Relaxed structures from a DFT study of interstitial H in Cu2O (Pn-3m)

They can include metastable forms and reference structures, such as a clean host or a free molecule. Learned potentials proposed many of the starting structures, and made any amorphous part.

A periodic cell (Cu80HO40, charge +1), relaxed in HSE06:
121
Lattice="-8.5633 4.2816 8.5633 8.5633 -8.5633 4.2816 8.5633 4.2816 8.5633" pbc="T T T"
Cu 1.087 -1.087 1.062
O 2.143 -2.139 2.155
Cu 3.219 -1.077 3.221
Cu 1.064 1.027 3.223
O 4.235 -4.299 4.238
O 0.037 -0.082 4.297
O 4.285 -0.013 4.295
Cu 7.497 -7.535 5.276
Cu 5.313 -5.38 5.27
Cu 7.502 -3.207 5.326
Cu 3.209 1.064 5.35
Cu 3.215 -3.247 5.361
Cu 1.114 -1.135 5.376
Cu 5.363 -1.08 5.357
Cu -1.053 0.822 5.498
O 6.411 -6.446 6.304
O 6.444 -2.148 6.424
O 2.128 2.147 6.393
O 6.414 2.144 6.396
O 2.179 -2.192 6.468
O -2.074 2.038 6.519
Cu 7.548 -5.277 7.184
Cu 1.092 -3.245 7.528
Cu 5.388 -3.221 7.496
Cu 9.585 -3.203 7.466
Cu -1.068 -1.091 7.526
Cu 3.223 -1.083 7.509
Cu 7.507 -1.043 7.472
Cu -3.247 1.036 7.526
Cu 1.077 1.074 7.488
Cu 5.345 1.085 7.471
Cu -5.316 3.23 7.507
Cu 3.205 3.201 7.471
Cu 7.503 3.194 7.462
Cu -1.071 3.071 7.736
O 8.456 -4.267 8.534
O 4.267 0.028 8.546
O 8.578 0.035 8.533
O 4.279 4.268 8.535
O 4.291 -4.32 8.598
O 0.007 0.005 8.568
O 0.004 4.28 8.643
H 4.81 -4.896 9.175
Cu 7.549 -2.916 9.548
Cu 7.164 -5.311 9.58
Cu 9.712 -5.297 9.557
Cu 11.72 -3.233 9.623
Cu 9.611 -1.059 9.614
Cu 1.071 -1.05 9.648
Cu 5.328 -1.006 9.642
Cu 3.217 1.093 9.641
Cu 7.503 1.096 9.609
Cu -3.204 3.217 9.638
Cu 5.354 3.208 9.608
Cu 3.197 -3.19 9.675
Cu -1.069 1.055 9.659
Cu 1.099 3.22 9.692
O 10.633 -2.172 10.686
O 2.14 -2.104 10.729
O 6.407 -2.045 10.722
O -2.151 2.132 10.716
O 6.422 2.146 10.685
O 2.179 2.153 10.747
Cu 13.909 -3.225 11.746
Cu -1.069 -1.073 11.748
Cu 11.718 -1.098 11.744
Cu 5.389 5.351 11.72
Cu 1.085 -3.211 11.77
Cu 5.372 -3.154 11.787
Cu 9.595 -3.232 11.797
Cu 3.218 -1.039 11.795
Cu 7.485 -1.008 11.811
Cu -3.237 1.059 11.761
Cu 1.089 1.074 11.784
Cu 5.36 1.091 11.776
Cu 9.639 1.08 11.794
Cu -1.08 3.2 11.786
Cu 3.259 3.235 11.794
Cu 7.512 3.176 11.768
Cu 1.066 5.332 11.771
Cu -3.222 5.35 11.789
O 4.316 -4.252 12.839
O 0.002 -0.007 12.826
O -0.005 4.274 12.848
O 4.345 4.317 12.842
O 4.299 0.022 12.856
O 8.575 0.027 12.882
Cu 3.213 -3.209 13.916
Cu 11.768 -3.236 13.889
Cu 1.063 -1.084 13.899
Cu 5.35 -1.052 13.936
Cu 9.628 -1.08 13.922
Cu 3.216 1.078 13.917
Cu 1.07 3.21 13.909
Cu 5.373 3.22 13.932
Cu -1.074 5.351 13.906
Cu 3.255 5.354 13.912
Cu 7.485 -3.201 13.965
Cu 7.488 1.074 13.954
O 2.105 -2.164 14.986
O 10.694 -2.176 14.964
O 6.402 -2.128 15.011
O 2.125 2.131 14.979
O 6.408 2.132 15.022
O 2.208 6.438 14.98
Cu 11.755 -1.116 16.038
Cu 1.111 5.374 16.036
Cu 3.171 -1.086 16.054
Cu 7.489 -1.075 16.079
Cu 5.322 1.06 16.07
Cu 3.186 3.195 16.058
O 4.237 -0.012 17.121
O 8.576 -0.023 17.149
O 4.238 4.254 17.147
O 0.032 8.524 17.09
Cu 5.33 -1.072 18.181
Cu 9.669 -1.078 18.205
Cu 7.495 1.057 18.198
Cu 5.33 3.192 18.199
Cu 3.193 5.342 18.213
O 6.419 2.133 19.253

A periodic cell (Cu80HO40, net moment 1 μB), relaxed in HSE06:
121
Lattice="-8.5633 4.2816 8.5633 8.5633 -8.5633 4.2816 8.5633 4.2816 8.5633" pbc="T T T"
O 0.048 -0.041 0.045
Cu 1.139 -1.138 1.137
O 2.14 -2.401 2.139
H 2.127 0.001 2.142
Cu 3.141 -1.139 3.145
Cu 1.14 1.138 3.144
O 0.049 0.042 4.237
O 4.231 -0.042 4.238
O 4.281 -4.289 4.284
Cu 7.522 -7.505 5.348
Cu 5.365 -5.351 5.346
Cu 3.199 -3.214 5.34
Cu 7.445 -3.161 5.331
Cu 1.068 -1.057 5.328
Cu 5.313 -1.069 5.336
Cu -1.033 1.091 5.315
Cu 3.213 1.058 5.328
O 6.453 -6.418 6.403
O 2.121 -2.142 6.402
O 6.388 -2.112 6.429
O 2.161 2.145 6.398
O -2.112 2.156 6.386
O 6.452 2.125 6.459
Cu -3.162 1.065 7.45
Cu 7.514 -5.345 7.479
Cu 1.072 -3.22 7.486
Cu 5.331 -3.195 7.498
Cu 9.626 -3.182 7.489
Cu 3.194 -1.077 7.477
Cu 7.481 -1.062 7.497
Cu -1.041 -1.045 7.484
Cu 1.09 1.083 7.478
Cu 5.358 1.055 7.503
Cu -5.351 3.224 7.518
Cu -1.07 3.22 7.488
Cu 3.227 3.2 7.488
Cu 7.53 3.191 7.53
O 4.27 -4.267 8.574
O 8.57 -4.269 8.559
O 0.024 0.021 8.561
O 4.27 -0.015 8.553
O 8.57 -0.012 8.568
O -0.025 4.285 8.585
O 4.296 4.256 8.577
Cu 5.358 -5.337 9.624
Cu 9.649 -5.346 9.615
Cu 3.194 -3.204 9.65
Cu 7.481 -3.22 9.631
Cu 1.072 -1.062 9.641
Cu 5.331 -1.087 9.63
Cu 9.627 -1.1 9.637
Cu -1.075 1.082 9.617
Cu 3.219 1.072 9.623
Cu 7.515 1.064 9.648
Cu -3.243 3.226 9.626
Cu 1.071 3.22 9.632
Cu 5.375 3.196 9.649
Cu 11.804 -3.199 9.673
O 6.387 -2.171 10.698
O 10.692 -2.162 10.725
O 2.12 -2.14 10.725
O -2.172 2.14 10.677
O 6.453 2.137 10.724
O 2.165 2.161 10.687
Cu 1.055 1.117 11.737
Cu 1.067 -3.224 11.798
Cu 5.312 -3.213 11.792
Cu 9.618 -3.225 11.793
Cu 13.931 -3.237 11.792
Cu -1.089 -1.057 11.753
Cu 3.199 -1.068 11.787
Cu 7.445 -1.121 11.796
Cu 11.774 -1.095 11.792
Cu 9.603 0.912 11.804
Cu -3.234 1.07 11.759
Cu 5.366 1.07 11.781
Cu -1.102 3.212 11.751
Cu 3.23 3.23 11.765
Cu 7.523 3.224 11.779
Cu -3.243 5.338 11.783
Cu 1.071 5.343 11.776
Cu 5.375 5.367 11.76
O 4.281 0.007 12.843
O -0.062 0.08 12.786
O -0.025 4.279 12.823
O 4.295 4.307 12.832
O 4.23 -4.239 12.89
O 8.502 -0.079 12.903
Cu 7.461 -3.212 13.939
Cu 11.793 -3.229 13.925
Cu 5.329 -1.07 13.932
Cu 1.039 -0.911 13.886
Cu 3.21 1.095 13.898
Cu 7.475 1.057 13.936
Cu 1.054 3.225 13.897
Cu 5.368 3.237 13.898
Cu -1.07 5.344 13.921
Cu 3.227 5.363 13.92
Cu 3.14 -3.143 13.983
Cu 9.618 -1.117 13.953
O 10.728 -2.161 15.002
O 6.391 -2.14 15.013
O 2.14 -1.879 14.987
O 2.128 2.162 14.965
O 6.44 2.178 14.977
O 2.16 6.418 15.01
Cu 3.241 3.199 16.017
Cu 7.488 -1.082 16.073
Cu 11.782 -1.072 16.067
Cu 3.253 -0.924 16.089
Cu 5.4 1.109 16.076
Cu 1.085 5.346 16.075
O 8.587 -0.021 17.128
O 4.365 4.231 17.064
O 4.365 0.05 17.189
Cu 5.402 -1.065 18.24
Cu 9.653 -1.083 18.211
Cu 7.522 1.045 18.206
Cu 5.4 3.173 18.177
Cu 3.253 5.206 18.165
O 6.439 2.103 19.275

A periodic cell (Cu80HO40, charge +1), relaxed in DD-r2SCAN (12.1% exact exchange):
121
Lattice="-8.4975 4.2487 8.4975 8.4975 -8.4975 4.2487 8.4975 4.2487 8.4975" pbc="T T T"
Cu 1.084 -1.067 1.059
O 2.124 -2.113 2.152
Cu 3.198 -1.067 3.216
Cu 1.031 1.042 3.224
O 4.207 -4.277 4.227
O -0.001 -0.038 4.308
O 4.271 -0.027 4.284
Cu 7.456 -7.475 5.234
Cu 5.284 -5.349 5.25
Cu 3.193 -3.226 5.334
Cu 7.442 -3.189 5.293
Cu 1.086 -1.099 5.349
Cu 5.32 -1.103 5.349
Cu 3.192 1.047 5.315
Cu -1.16 0.855 5.447
O 6.387 -6.4 6.269
O 2.112 2.133 6.336
O 2.155 -2.164 6.41
O 6.378 -2.176 6.414
O -2.21 2.131 6.364
O 6.368 2.123 6.359
Cu 7.548 -5.215 7.089
Cu 9.559 -3.144 7.378
Cu 7.442 -1.054 7.425
Cu -3.26 1.079 7.437
Cu 1.049 1.081 7.413
Cu 5.31 1.063 7.423
Cu 3.179 3.175 7.415
Cu 7.454 3.172 7.406
Cu 5.394 -3.275 7.518
Cu 1.093 -3.219 7.47
Cu -1.073 -1.06 7.45
Cu 3.204 -1.087 7.456
Cu -5.295 3.213 7.473
Cu -1.184 3.07 7.639
O 8.455 -4.2 8.438
O -0.006 0.022 8.49
O 4.245 0.009 8.49
O 8.508 0.032 8.466
O -0.044 4.227 8.53
O 4.244 4.234 8.472
O 4.332 -4.38 8.631
H 4.828 -4.966 9.223
Cu 7.177 -5.226 9.462
Cu 9.691 -5.228 9.455
Cu 7.548 -2.853 9.459
Cu 1.064 -1.037 9.545
Cu 9.545 -1.045 9.543
Cu 7.453 1.096 9.538
Cu 5.319 3.187 9.539
Cu 3.221 -3.217 9.629
Cu 11.64 -3.204 9.554
Cu 5.299 -1.019 9.58
Cu -1.077 1.065 9.568
Cu 3.192 1.08 9.551
Cu -3.193 3.198 9.572
Cu 1.062 3.196 9.575
O 10.556 -2.154 10.611
O 2.138 -2.094 10.601
O 6.379 -2.047 10.648
O -2.149 2.114 10.638
O 2.149 2.149 10.622
O 6.388 2.142 10.612
Cu -1.053 -1.057 11.648
Cu 5.351 5.293 11.616
Cu 1.092 -3.179 11.655
Cu 9.501 -3.215 11.69
Cu 13.804 -3.202 11.659
Cu 5.33 -3.118 11.719
Cu 11.631 -1.094 11.67
Cu 3.197 -1.04 11.675
Cu 7.438 -1.009 11.732
Cu -3.215 1.045 11.686
Cu 1.08 1.08 11.666
Cu 5.33 1.08 11.679
Cu 9.565 1.077 11.716
Cu -1.081 3.177 11.693
Cu 3.222 3.211 11.674
Cu 7.452 3.176 11.699
Cu -3.189 5.301 11.712
Cu 1.065 5.303 11.676
O 0.008 0.011 12.71
O 4.272 0.007 12.738
O -0.01 4.25 12.735
O 4.295 4.277 12.726
O 4.267 -4.204 12.758
O 8.518 0.022 12.796
Cu 3.172 -3.173 13.827
Cu 7.415 -3.184 13.841
Cu 11.686 -3.204 13.791
Cu 1.057 -1.062 13.781
Cu 5.311 -1.051 13.825
Cu 9.573 -1.065 13.833
Cu 3.212 1.078 13.784
Cu 7.432 1.066 13.849
Cu 1.075 3.205 13.781
Cu 5.323 3.199 13.813
Cu -1.067 5.309 13.801
Cu 3.21 5.296 13.801
O 2.151 2.15 14.834
O 2.071 -2.136 14.883
O 6.354 -2.117 14.899
O 10.642 -2.139 14.871
O 6.353 2.122 14.897
O 2.192 6.386 14.873
Cu 3.149 -1.074 15.934
Cu 5.286 1.056 15.945
Cu 3.189 3.198 15.929
Cu 1.097 5.333 15.916
Cu 7.437 -1.07 15.954
Cu 11.72 -1.142 15.976
O 0.049 8.469 16.947
O 4.216 -0.011 16.993
O 8.517 -0.023 17.016
O 4.225 4.246 17.025
Cu 5.297 -1.066 18.047
Cu 9.601 -1.069 18.067
Cu 7.444 1.05 18.056
Cu 5.3 3.177 18.063
Cu 3.172 5.313 18.086
O 6.374 2.115 19.106

A periodic cell (Cu80HO40, net moment 1 μB), relaxed in DD-r2SCAN (12.1% exact exchange):
121
Lattice="-8.4975 4.2487 8.4975 8.4975 -8.4975 4.2487 8.4975 4.2487 8.4975" pbc="T T T"
O 0.052 -0.047 0.056
Cu 1.127 -1.149 1.131
O 2.115 -2.409 2.122
H 2.111 0.001 2.124
Cu 3.109 -1.155 3.116
Cu 1.127 1.151 3.117
O 4.235 -4.259 4.246
O 4.184 -0.055 4.192
O 0.053 0.05 4.193
Cu 7.464 -7.448 5.307
Cu 5.318 -5.308 5.3
Cu 3.163 -3.19 5.292
Cu 7.374 -3.13 5.284
Cu 5.26 -1.064 5.289
Cu 1.053 -1.045 5.281
Cu 3.185 1.042 5.278
Cu -1.021 1.09 5.263
O 6.404 -6.362 6.346
O 2.093 -2.126 6.347
O -2.091 2.147 6.326
O 2.149 2.129 6.341
O 6.331 -2.089 6.38
O 6.407 2.103 6.42
Cu 7.459 -5.299 7.416
Cu 1.059 -3.196 7.429
Cu 5.283 -3.164 7.44
Cu 9.548 -3.144 7.432
Cu 3.161 -1.071 7.415
Cu 7.42 -1.051 7.439
Cu -1.033 -1.029 7.422
Cu 5.315 1.041 7.449
Cu -3.13 1.063 7.384
Cu 1.086 1.077 7.414
Cu -1.066 3.199 7.431
Cu 3.203 3.171 7.431
Cu -5.313 3.208 7.468
Cu 7.477 3.16 7.483
O 4.23 -4.226 8.51
O 8.505 -4.232 8.491
O 0.027 0.026 8.491
O 4.23 -0.021 8.484
O 8.505 -0.015 8.504
O 4.259 4.215 8.518
O -0.038 4.253 8.53
Cu 5.316 -5.288 9.546
Cu 9.577 -5.304 9.534
Cu -1.07 1.075 9.536
Cu 3.191 1.061 9.546
Cu 3.161 -3.176 9.58
Cu 7.42 -3.196 9.556
Cu 11.716 -3.183 9.605
Cu 1.06 -1.052 9.566
Cu 5.283 -1.083 9.554
Cu 9.548 -1.103 9.563
Cu 7.459 1.052 9.579
Cu -3.228 3.205 9.552
Cu 1.058 3.195 9.56
Cu 5.333 3.166 9.581
O 6.331 -2.158 10.614
O 10.601 -2.159 10.643
O 2.093 -2.122 10.647
O -2.166 2.118 10.586
O 2.149 2.145 10.603
O 6.404 2.115 10.648
Cu 1.038 1.113 11.64
Cu 1.053 -3.202 11.713
Cu 5.26 -3.184 11.706
Cu 9.533 -3.208 11.708
Cu 13.819 -3.221 11.706
Cu -1.092 -1.051 11.658
Cu 3.163 -1.057 11.702
Cu 7.374 -1.117 11.71
Cu 11.673 -1.098 11.702
Cu 9.516 0.888 11.718
Cu -3.223 1.058 11.661
Cu 5.318 1.061 11.695
Cu -1.107 3.185 11.652
Cu 3.203 3.209 11.671
Cu 7.465 3.202 11.688
Cu -3.228 5.293 11.691
Cu 1.058 5.304 11.683
Cu 5.333 5.334 11.663
O 4.236 0.013 12.748
O -0.079 0.087 12.677
O -0.038 4.246 12.713
O 4.259 4.284 12.725
O 4.184 -4.192 12.803
O 8.419 -0.085 12.815
Cu 7.391 -3.183 13.84
Cu 11.7 -3.207 13.821
Cu 5.274 -1.056 13.831
Cu 1.019 -0.886 13.774
Cu 3.175 1.1 13.79
Cu 7.405 1.053 13.834
Cu 1.036 3.209 13.785
Cu 5.321 3.223 13.786
Cu -1.066 5.3 13.813
Cu 3.203 5.328 13.813
Cu 3.109 -3.092 13.878
Cu 9.535 -1.111 13.853
O 2.104 2.161 14.849
O 6.331 -2.116 14.905
O 10.646 -2.143 14.889
O 2.116 -1.838 14.872
O 6.382 2.174 14.862
O 2.148 6.37 14.903
Cu 11.689 -1.06 15.946
Cu 3.218 3.185 15.888
Cu 7.427 -1.073 15.956
Cu 3.23 -0.904 15.968
Cu 5.361 1.106 15.957
Cu 1.08 5.306 15.959
O 4.344 4.201 16.925
O 8.524 -0.025 17.001
O 4.344 0.049 17.065
Cu 5.361 3.144 18.033
Cu 3.231 5.155 18.022
Cu 5.368 -1.061 18.109
Cu 9.583 -1.076 18.078
Cu 7.464 1.03 18.071
O 6.382 2.076 19.128

A periodic cell (Cu80HO40, charge +1), relaxed in r2SCAN:
121
Lattice="-8.4939 4.2469 8.4939 8.4939 -8.4939 4.2469 8.4939 4.2469 8.4939" pbc="T T T"
Cu 1.081 -1.053 1.056
O 2.121 -2.107 2.147
Cu 3.201 -1.073 3.22
Cu 0.991 1.082 3.246
O 4.219 -4.288 4.254
O -0.061 0.022 4.336
O 4.29 -0.049 4.291
Cu 7.456 -7.464 5.245
Cu 5.291 -5.358 5.287
Cu 3.185 -3.215 5.325
Cu 7.435 -3.198 5.304
Cu 1.047 -1.057 5.339
Cu 3.204 1.028 5.314
Cu 5.313 -1.139 5.375
Cu -1.312 0.892 5.42
O -2.38 2.256 6.239
O 6.397 -6.406 6.308
O 2.124 2.12 6.33
O 6.36 -2.218 6.449
O 2.133 -2.136 6.372
O 6.371 2.105 6.379
Cu 7.594 -5.197 7.064
Cu 1.093 -3.2 7.446
Cu 9.604 -3.107 7.35
Cu 3.195 -1.09 7.438
Cu 7.431 -1.078 7.44
Cu -1.088 -1.032 7.417
Cu 5.317 1.031 7.435
Cu -3.257 1.125 7.404
Cu 1.045 1.079 7.398
Cu 3.178 3.165 7.419
Cu 7.453 3.171 7.416
Cu -5.335 3.221 7.503
Cu 5.454 -3.353 7.596
Cu -1.334 3.101 7.6
O 8.527 -4.174 8.417
O -0.018 0.03 8.473
O 4.252 -0.031 8.496
O 8.5 0.025 8.469
O -0.1 4.205 8.464
O 4.234 4.227 8.484
O 4.405 -4.466 8.721
H 4.889 -5.066 9.327
Cu 7.261 -5.202 9.438
Cu 9.755 -5.205 9.435
Cu 7.597 -2.828 9.451
Cu 1.066 -1.045 9.508
Cu 9.554 -1.044 9.544
Cu -1.095 1.081 9.537
Cu 3.184 1.06 9.524
Cu 7.453 1.095 9.543
Cu 1.021 3.191 9.509
Cu 5.313 3.179 9.549
Cu 11.66 -3.203 9.56
Cu 5.304 -1.061 9.59
Cu -3.211 3.194 9.573
Cu 3.27 -3.274 9.657
O 2.151 -2.112 10.549
O 10.569 -2.153 10.616
O -2.162 2.107 10.635
O 6.391 2.139 10.623
O 2.122 2.152 10.555
O 6.39 -2.083 10.659
Cu 1.098 -3.173 11.627
Cu -1.048 -1.055 11.637
Cu 3.195 -1.058 11.644
Cu 1.07 1.091 11.624
Cu 3.187 3.197 11.63
Cu 5.33 5.257 11.604
Cu 9.477 -3.223 11.657
Cu 13.797 -3.211 11.667
Cu 11.639 -1.1 11.686
Cu 7.442 -1.028 11.734
Cu -3.211 1.034 11.698
Cu 5.327 1.064 11.675
Cu 9.561 1.078 11.707
Cu -1.088 3.175 11.677
Cu 7.43 3.201 11.713
Cu -3.174 5.289 11.716
Cu 1.071 5.322 11.667
Cu 5.313 -3.109 11.752
O 0.051 -4.254 12.689
O 0.01 0.031 12.685
O 4.261 -0.015 12.723
O -0.016 4.258 12.706
O 4.246 4.253 12.705
O 4.232 -4.191 12.782
O 8.521 0.016 12.788
Cu 7.398 -3.193 13.81
Cu 11.689 -3.189 13.804
Cu 5.309 -1.062 13.819
Cu 1.055 -1.039 13.77
Cu 9.589 -1.047 13.841
Cu 3.221 1.086 13.76
Cu 7.43 1.067 13.831
Cu 1.086 3.227 13.753
Cu 5.299 3.199 13.794
Cu -1.067 5.3 13.797
Cu 3.159 5.268 13.789
Cu 3.145 -3.157 13.851
O 2.188 2.194 14.802
O 2.052 -2.11 14.898
O 6.361 -2.123 14.895
O 10.666 -2.105 14.889
O 6.346 2.128 14.87
O 2.18 6.382 14.877
Cu 3.16 -1.062 15.938
Cu 7.447 -1.068 15.942
Cu 5.3 1.059 15.936
Cu 3.224 3.232 15.915
Cu 1.085 5.33 15.916
Cu 11.77 -1.173 16.034
O 4.246 -0.012 16.994
O 8.526 -0.013 16.998
O 4.266 4.271 17.019
Cu 7.451 1.049 18.049
Cu 5.314 -1.077 18.052
Cu 9.605 -1.059 18.057
Cu 5.314 3.178 18.06
Cu 3.185 5.322 18.076
O 6.374 2.101 19.107

A periodic cell (Cu80HO40, net moment 1 μB), relaxed in r2SCAN:
121
Lattice="-8.4939 4.2469 8.4939 8.4939 -8.4939 4.2469 8.4939 4.2469 8.4939" pbc="T T T"
O 0.057 -0.043 0.066
Cu 1.123 -1.158 1.132
O 2.108 -2.42 2.122
H 2.118 0.001 2.124
Cu 3.108 -1.17 3.113
Cu 1.124 1.159 3.114
O 4.221 -4.263 4.236
O 4.183 -0.065 4.18
O 0.057 0.045 4.181
Cu 7.457 -7.44 5.303
Cu 5.308 -5.303 5.292
Cu 3.155 -3.189 5.284
Cu 7.364 -3.126 5.277
Cu 5.26 -1.064 5.283
Cu 1.049 -1.046 5.28
Cu 3.193 1.034 5.272
Cu -1.013 1.087 5.252
O 6.397 -6.351 6.34
O 2.091 -2.125 6.344
O -2.078 2.148 6.314
O 2.158 2.124 6.331
O 6.331 -2.083 6.379
O 6.416 2.1 6.428
Cu 7.46 -5.296 7.41
Cu 1.062 -3.194 7.429
Cu 5.283 -3.158 7.438
Cu 9.543 -3.132 7.43
Cu 3.162 -1.073 7.408
Cu -1.031 -1.024 7.413
Cu 7.423 -1.046 7.436
Cu 5.32 1.037 7.449
Cu -3.118 1.069 7.374
Cu 1.094 1.074 7.403
Cu -1.064 3.197 7.429
Cu 3.206 3.164 7.428
Cu -5.3 3.214 7.469
Cu 7.481 3.162 7.489
O 4.232 -4.22 8.508
O 8.508 -4.232 8.484
O 0.034 0.027 8.481
O 4.231 -0.025 8.48
O 8.508 -0.014 8.503
O -0.045 4.25 8.537
O 4.253 4.208 8.522
Cu 5.32 -5.283 9.539
Cu 9.582 -5.309 9.521
Cu 5.283 -1.087 9.549
Cu -1.066 1.071 9.526
Cu 3.193 1.057 9.54
Cu -3.223 3.205 9.546
Cu 3.163 -3.173 9.579
Cu 7.423 -3.199 9.551
Cu 11.715 -3.197 9.603
Cu 1.062 -1.051 9.558
Cu 9.543 -1.113 9.557
Cu 7.46 1.051 9.578
Cu 1.056 3.19 9.559
Cu 5.33 3.158 9.582
O 6.331 -2.162 10.608
O 10.592 -2.176 10.635
O 2.091 -2.12 10.643
O -2.168 2.107 10.576
O 2.149 2.138 10.597
O 6.398 2.106 10.648
Cu -1.102 -1.056 11.648
Cu -3.231 1.052 11.648
Cu 1.031 1.11 11.629
Cu -1.112 3.179 11.641
Cu 1.05 -3.199 11.708
Cu 5.26 -3.181 11.704
Cu 9.524 -3.216 11.707
Cu 13.806 -3.226 11.705
Cu 3.155 -1.056 11.703
Cu 7.364 -1.119 11.71
Cu 11.658 -1.111 11.694
Cu 9.506 0.875 11.715
Cu 5.308 1.058 11.695
Cu 3.199 3.207 11.664
Cu 7.457 3.195 11.685
Cu -3.223 5.291 11.689
Cu 1.056 5.306 11.676
Cu 5.33 5.337 11.653
O -0.091 0.087 12.663
O -0.045 4.246 12.697
O 4.253 4.287 12.713
O 4.184 -4.181 12.808
O 8.403 -0.086 12.818
O 4.221 0.017 12.751
Cu 7.382 -3.177 13.841
Cu 11.692 -3.206 13.818
Cu 5.262 -1.05 13.834
Cu 1.012 -0.873 13.766
Cu 3.164 1.113 13.787
Cu 7.392 1.057 13.833
Cu 1.03 3.217 13.775
Cu 5.313 3.227 13.777
Cu -1.063 5.298 13.806
Cu 3.206 5.332 13.807
Cu 3.108 -3.075 13.874
Cu 9.525 -1.108 13.853
O 2.098 2.178 14.846
O 6.326 -2.106 14.905
O 10.643 -2.136 14.884
O 2.108 -1.825 14.865
O 6.37 2.182 14.858
O 2.158 6.372 14.904
Cu 11.687 -1.056 15.941
Cu 3.22 3.198 15.878
Cu 7.428 -1.069 15.956
Cu 3.229 -0.899 15.96
Cu 5.36 1.107 15.955
Cu 1.088 5.31 15.96
O 4.352 4.208 16.914
O 8.528 -0.025 17.001
O 4.352 0.04 17.061
Cu 5.36 3.141 18.021
Cu 3.229 5.147 18.015
Cu 5.376 -1.068 18.107
Cu 9.588 -1.073 18.078
Cu 7.463 1.025 18.068
O 6.37 2.067 19.118

A periodic cell (Cu80HO40, charge +1), relaxed in HSEsol:
121
Lattice="-8.4545 4.2272 8.4545 8.4545 -8.4545 4.2272 8.4545 4.2272 8.4545" pbc="T T T"
Cu 1.079 -1.065 1.051
O 2.116 -2.103 2.138
Cu 3.183 -1.061 3.194
Cu 1.037 1.028 3.197
O 4.184 -4.251 4.196
O 0.017 -0.054 4.271
O 4.244 -0.02 4.257
Cu 7.416 -7.439 5.204
Cu 5.254 -5.318 5.212
Cu 3.177 -3.208 5.303
Cu 7.404 -3.168 5.262
Cu 1.091 -1.104 5.319
Cu 5.295 -1.086 5.312
Cu 3.173 1.048 5.286
Cu -1.104 0.839 5.426
O 6.348 -6.367 6.227
O 2.099 2.125 6.305
O 6.335 2.116 6.32
O 2.149 -2.158 6.384
O 6.35 -2.151 6.37
O -2.14 2.078 6.374
Cu 7.493 -5.197 7.061
Cu 1.084 -3.203 7.434
Cu 9.488 -3.143 7.354
Cu -1.062 -1.064 7.423
Cu 3.187 -1.075 7.418
Cu 7.405 -1.038 7.381
Cu -3.232 1.054 7.412
Cu 1.05 1.073 7.381
Cu 5.281 1.066 7.381
Cu -5.256 3.194 7.425
Cu 3.162 3.161 7.375
Cu 7.415 3.156 7.365
Cu 5.346 -3.233 7.454
Cu -1.126 3.045 7.613
O 8.381 -4.192 8.406
O 4.22 0.019 8.443
O 8.466 0.034 8.422
O 4.224 4.213 8.427
O 0 0.018 8.452
O -0.023 4.213 8.506
O 4.284 -4.326 8.553
H 4.788 -4.912 9.143
Cu 7.098 -5.209 9.424
Cu 9.612 -5.212 9.418
Cu 7.493 -2.847 9.416
Cu 11.577 -3.186 9.504
Cu 1.06 -1.032 9.507
Cu 5.27 -1.001 9.528
Cu 9.496 -1.036 9.493
Cu -1.065 1.052 9.528
Cu 3.177 1.079 9.511
Cu 7.413 1.089 9.488
Cu -3.171 3.181 9.522
Cu 1.07 3.181 9.545
Cu 5.291 3.171 9.488
Cu 3.19 -3.182 9.567
O 2.126 -2.079 10.562
O 10.499 -2.142 10.554
O 6.342 -2.025 10.591
O -2.132 2.105 10.583
O 2.146 2.136 10.588
O 6.352 2.129 10.555
Cu 1.084 -3.165 11.603
Cu 9.461 -3.194 11.637
Cu 13.734 -3.185 11.598
Cu 5.308 -3.106 11.649
Cu -1.05 -1.054 11.593
Cu 11.57 -1.085 11.604
Cu 3.182 -1.029 11.626
Cu -3.197 1.043 11.621
Cu 1.076 1.071 11.619
Cu 5.3 1.078 11.623
Cu -1.07 3.162 11.635
Cu 3.214 3.198 11.628
Cu 7.417 3.152 11.633
Cu -3.175 5.278 11.648
Cu 1.059 5.273 11.619
Cu 5.328 5.275 11.563
Cu 7.399 -0.997 11.67
Cu 9.518 1.072 11.653
O 4.256 -4.187 12.684
O 0.006 0.006 12.653
O 4.25 0.015 12.68
O 8.474 0.027 12.729
O -0.006 4.226 12.676
O 4.285 4.261 12.669
Cu 3.165 -3.161 13.748
Cu 11.625 -3.19 13.718
Cu 1.055 -1.063 13.711
Cu 3.187 1.069 13.725
Cu 1.065 3.18 13.721
Cu 5.3 3.181 13.749
Cu -1.06 5.283 13.73
Cu 3.206 5.277 13.733
Cu 7.384 -3.165 13.777
Cu 9.519 -1.061 13.758
Cu 5.284 -1.042 13.756
Cu 7.394 1.063 13.78
O 2.068 -2.131 14.801
O 6.321 -2.104 14.822
O 10.58 -2.134 14.788
O 2.121 2.123 14.772
O 6.323 2.11 14.829
O 2.183 6.355 14.795
Cu 3.133 -1.071 15.849
Cu 1.095 5.307 15.833
Cu 7.397 -1.063 15.874
Cu 11.643 -1.121 15.874
Cu 5.256 1.049 15.867
Cu 3.161 3.169 15.852
O 4.187 -0.012 16.905
O 8.471 -0.024 16.931
O 4.194 4.214 16.936
O 0.047 8.422 16.862
Cu 5.265 -1.059 17.953
Cu 9.55 -1.065 17.976
Cu 7.404 1.044 17.966
Cu 5.269 3.158 17.97
Cu 3.155 5.283 17.99
O 6.341 2.106 19.009
